Relaxed structures from a DFT study of these cases:
- a single Ag adatom on Ru(0001)
- a 2-atom Ag cluster on Ru(0001)
- a 3-atom Ag cluster on Ru(0001)
- a 4-atom Ag cluster on Ru(0001)
- a 5-atom Ag cluster on Ru(0001)
- a 6-atom Ag cluster on Ru(0001)

They can include metastable forms and reference structures, such as a clean host or a free molecule. Learned potentials proposed many of the starting structures, and made any amorphous part.

A slab (Ag6Ru64), relaxed in RPBE with the first 32 atoms held:
70
Lattice="10.9376 0 0 5.4688 9.4723 0 0 0 25.2491" pbc="T T F"
Ru 0 0 2.028
Ru 2.735 0 2.028
Ru 5.469 0 2.028
Ru 8.203 0 2.028
Ru 1.367 2.368 2.028
Ru 4.102 2.368 2.028
Ru 6.837 2.368 2.028
Ru 9.57 2.368 2.028
Ru 2.735 4.737 2.028
Ru 5.469 4.737 2.028
Ru 8.203 4.737 2.028
Ru 10.937 4.737 2.028
Ru 4.102 7.104 2.028
Ru 6.836 7.104 2.028
Ru 9.57 7.104 2.028
Ru 12.305 7.104 2.028
Ru 2.735 1.579 4.185
Ru 5.469 1.579 4.185
Ru 8.203 1.579 4.185
Ru 10.937 1.579 4.185
Ru 4.102 3.947 4.185
Ru 6.836 3.947 4.185
Ru 9.57 3.947 4.185
Ru 12.305 3.947 4.185
Ru 5.469 6.315 4.185
Ru 8.203 6.315 4.185
Ru 10.937 6.315 4.185
Ru 13.672 6.315 4.185
Ru 6.837 8.683 4.185
Ru 9.57 8.683 4.185
Ru 12.305 8.683 4.185
Ru 15.039 8.683 4.185
Ru -0.001 0 6.303
Ru 2.733 0.002 6.331
Ru 5.468 0.007 6.341
Ru 8.202 0.002 6.331
Ru 1.368 2.366 6.331
Ru 4.105 2.37 6.347
Ru 6.832 2.37 6.347
Ru 9.568 2.366 6.331
Ru 2.74 4.732 6.34
Ru 5.468 4.731 6.347
Ru 8.196 4.732 6.34
Ru 10.937 4.735 6.332
Ru 4.103 7.103 6.331
Ru 6.833 7.103 6.331
Ru 9.569 7.104 6.332
Ru 12.305 7.104 6.332
Ru 10.937 1.55 8.391
Ru 2.728 1.575 8.424
Ru 5.468 1.579 8.429
Ru 8.209 1.575 8.423
Ru 4.101 3.946 8.429
Ru 6.835 3.946 8.429
Ru 9.548 3.93 8.424
Ru 12.326 3.93 8.424
Ru 5.468 6.322 8.423
Ru 8.177 6.304 8.424
Ru 10.937 6.314 8.428
Ru 13.696 6.303 8.424
Ru 6.811 8.697 8.39
Ru 9.566 8.71 8.424
Ru 12.307 8.71 8.424
Ru 15.063 8.697 8.39
Ag 10.936 2.98 10.77
Ag 9.463 5.464 10.839
Ag 12.41 5.463 10.839
Ag 8.05 7.982 10.771
Ag 10.937 8.016 10.839
Ag 13.825 7.981 10.77

A slab (Ag6Ru64), relaxed in PBEsol with the first 32 atoms held:
70
Lattice="10.7644 0 0 5.3822 9.3222 0 0 0 24.8492" pbc="T T F"
Ru 0 0 1.996
Ru 2.692 0 1.996
Ru 5.382 0 1.996
Ru 8.073 0 1.996
Ru 1.345 2.33 1.996
Ru 4.037 2.33 1.996
Ru 6.728 2.33 1.996
Ru 9.419 2.33 1.996
Ru 2.692 4.662 1.996
Ru 5.382 4.662 1.996
Ru 8.073 4.662 1.996
Ru 10.764 4.662 1.996
Ru 4.037 6.992 1.996
Ru 6.728 6.992 1.996
Ru 9.419 6.992 1.996
Ru 12.11 6.992 1.996
Ru 2.692 1.554 4.119
Ru 5.382 1.554 4.119
Ru 8.073 1.554 4.119
Ru 10.764 1.554 4.119
Ru 4.037 3.884 4.119
Ru 6.728 3.884 4.119
Ru 9.419 3.884 4.119
Ru 12.11 3.884 4.119
Ru 5.382 6.215 4.119
Ru 8.073 6.215 4.119
Ru 10.764 6.215 4.119
Ru 13.456 6.215 4.119
Ru 6.728 8.546 4.119
Ru 9.419 8.546 4.119
Ru 12.11 8.546 4.119
Ru 14.801 8.546 4.119
Ru -0.001 0 6.207
Ru 2.689 0.003 6.233
Ru 5.381 0.009 6.239
Ru 8.074 0.002 6.233
Ru 1.347 2.328 6.233
Ru 4.039 2.332 6.249
Ru 6.724 2.332 6.249
Ru 9.416 2.328 6.233
Ru 2.698 4.656 6.239
Ru 5.382 4.657 6.249
Ru 8.065 4.657 6.239
Ru 10.764 4.659 6.23
Ru 4.039 6.991 6.233
Ru 6.724 6.991 6.233
Ru 9.417 6.992 6.231
Ru 12.111 6.992 6.23
Ru 2.684 1.55 8.302
Ru 8.08 1.549 8.302
Ru 10.764 1.526 8.269
Ru 5.382 1.554 8.304
Ru 4.036 3.884 8.304
Ru 6.727 3.884 8.304
Ru 9.394 3.869 8.293
Ru 12.133 3.869 8.293
Ru 5.382 6.223 8.302
Ru 8.048 6.201 8.293
Ru 10.764 6.215 8.294
Ru 13.479 6.201 8.293
Ru 6.704 8.559 8.269
Ru 9.418 8.573 8.293
Ru 12.11 8.573 8.293
Ru 14.824 8.559 8.269
Ag 10.764 2.985 10.542
Ag 7.967 7.83 10.542
Ag 13.561 7.829 10.542
Ag 9.342 5.394 10.616
Ag 12.186 5.393 10.616
Ag 10.764 7.856 10.616

A slab (Ag6Ru64), relaxed in RPBE with the first 32 atoms held:
70
Lattice="10.9376 0 0 5.4688 9.4723 0 0 0 25.2491" pbc="T T F"
Ru 0 0 2.028
Ru 2.735 0 2.028
Ru 5.469 0 2.028
Ru 8.203 0 2.028
Ru 1.367 2.368 2.028
Ru 4.102 2.368 2.028
Ru 6.837 2.368 2.028
Ru 9.57 2.368 2.028
Ru 2.735 4.737 2.028
Ru 5.469 4.737 2.028
Ru 8.203 4.737 2.028
Ru 10.937 4.737 2.028
Ru 4.102 7.104 2.028
Ru 6.836 7.104 2.028
Ru 9.57 7.104 2.028
Ru 12.305 7.104 2.028
Ru 2.735 1.579 4.185
Ru 5.469 1.579 4.185
Ru 8.203 1.579 4.185
Ru 10.937 1.579 4.185
Ru 4.102 3.947 4.185
Ru 6.836 3.947 4.185
Ru 9.57 3.947 4.185
Ru 12.305 3.947 4.185
Ru 5.469 6.315 4.185
Ru 8.203 6.315 4.185
Ru 10.937 6.315 4.185
Ru 13.672 6.315 4.185
Ru 6.837 8.683 4.185
Ru 9.57 8.683 4.185
Ru 12.305 8.683 4.185
Ru 15.039 8.683 4.185
Ru 0.004 0.002 6.34
Ru 2.731 0.003 6.34
Ru 4.098 2.365 6.339
Ru 6.836 2.384 6.319
Ru 9.574 2.365 6.339
Ru 12.305 2.372 6.329
Ru 2.732 4.725 6.33
Ru 5.465 4.746 6.333
Ru 8.207 4.746 6.334
Ru 10.94 4.725 6.33
Ru 4.104 7.102 6.337
Ru 6.836 7.103 6.34
Ru 9.568 7.102 6.337
Ru 12.305 7.106 6.338
Ru 10.935 9.467 6.331
Ru 13.674 9.467 6.331
Ru 2.729 1.576 8.428
Ru 5.474 1.601 8.399
Ru 8.199 1.601 8.399
Ru 10.943 1.576 8.428
Ru 4.102 3.944 8.424
Ru 9.57 3.942 8.424
Ru 12.305 3.947 8.409
Ru 6.836 3.983 8.404
Ru 5.458 6.316 8.427
Ru 8.213 6.316 8.427
Ru 10.934 6.294 8.41
Ru 13.676 6.294 8.409
Ru 6.836 8.687 8.428
Ru 9.551 8.677 8.435
Ru 12.305 8.663 8.426
Ru 15.058 8.677 8.434
Ag 4.294 0.92 10.818
Ag 9.38 0.918 10.817
Ag 6.838 2.515 10.762
Ag 10.851 7.711 10.806
Ag 13.764 7.706 10.806
Ag 6.839 0.187 12.291

A slab (Ag6Ru64), relaxed in PBEsol with the first 32 atoms held:
70
Lattice="10.7644 0 0 5.3822 9.3222 0 0 0 24.8492" pbc="T T F"
Ru 0 0 1.996
Ru 2.692 0 1.996
Ru 5.382 0 1.996
Ru 8.073 0 1.996
Ru 1.345 2.33 1.996
Ru 4.037 2.33 1.996
Ru 6.728 2.33 1.996
Ru 9.419 2.33 1.996
Ru 2.692 4.662 1.996
Ru 5.382 4.662 1.996
Ru 8.073 4.662 1.996
Ru 10.764 4.662 1.996
Ru 4.037 6.992 1.996
Ru 6.728 6.992 1.996
Ru 9.419 6.992 1.996
Ru 12.11 6.992 1.996
Ru 2.692 1.554 4.119
Ru 5.382 1.554 4.119
Ru 8.073 1.554 4.119
Ru 10.764 1.554 4.119
Ru 4.037 3.884 4.119
Ru 6.728 3.884 4.119
Ru 9.419 3.884 4.119
Ru 12.11 3.884 4.119
Ru 5.382 6.215 4.119
Ru 8.073 6.215 4.119
Ru 10.764 6.215 4.119
Ru 13.456 6.215 4.119
Ru 6.728 8.546 4.119
Ru 9.419 8.546 4.119
Ru 12.11 8.546 4.119
Ru 14.801 8.546 4.119
Ru 0.004 0.002 6.242
Ru 2.687 0.002 6.242
Ru 4.032 2.328 6.239
Ru 6.728 2.348 6.216
Ru 9.423 2.328 6.238
Ru 12.11 2.334 6.232
Ru 2.688 4.649 6.231
Ru 10.767 4.649 6.231
Ru 5.377 4.671 6.234
Ru 8.078 4.671 6.234
Ru 4.039 6.989 6.238
Ru 6.728 6.991 6.242
Ru 9.417 6.989 6.238
Ru 12.11 6.995 6.239
Ru 10.762 9.316 6.23
Ru 13.458 9.316 6.23
Ru 10.768 1.55 8.306
Ru 2.687 1.55 8.307
Ru 5.388 1.576 8.263
Ru 8.068 1.576 8.263
Ru 4.037 3.881 8.299
Ru 6.728 3.929 8.274
Ru 9.418 3.879 8.298
Ru 12.11 3.884 8.285
Ru 5.372 6.216 8.302
Ru 8.084 6.216 8.302
Ru 10.761 6.19 8.284
Ru 13.459 6.19 8.283
Ru 6.728 8.549 8.304
Ru 9.399 8.54 8.308
Ru 12.11 8.529 8.3
Ru 14.821 8.541 8.307
Ag 6.728 2.474 10.531
Ag 4.286 0.883 10.598
Ag 9.174 0.883 10.597
Ag 10.701 7.605 10.581
Ag 13.531 7.599 10.581
Ag 6.734 0.192 11.901
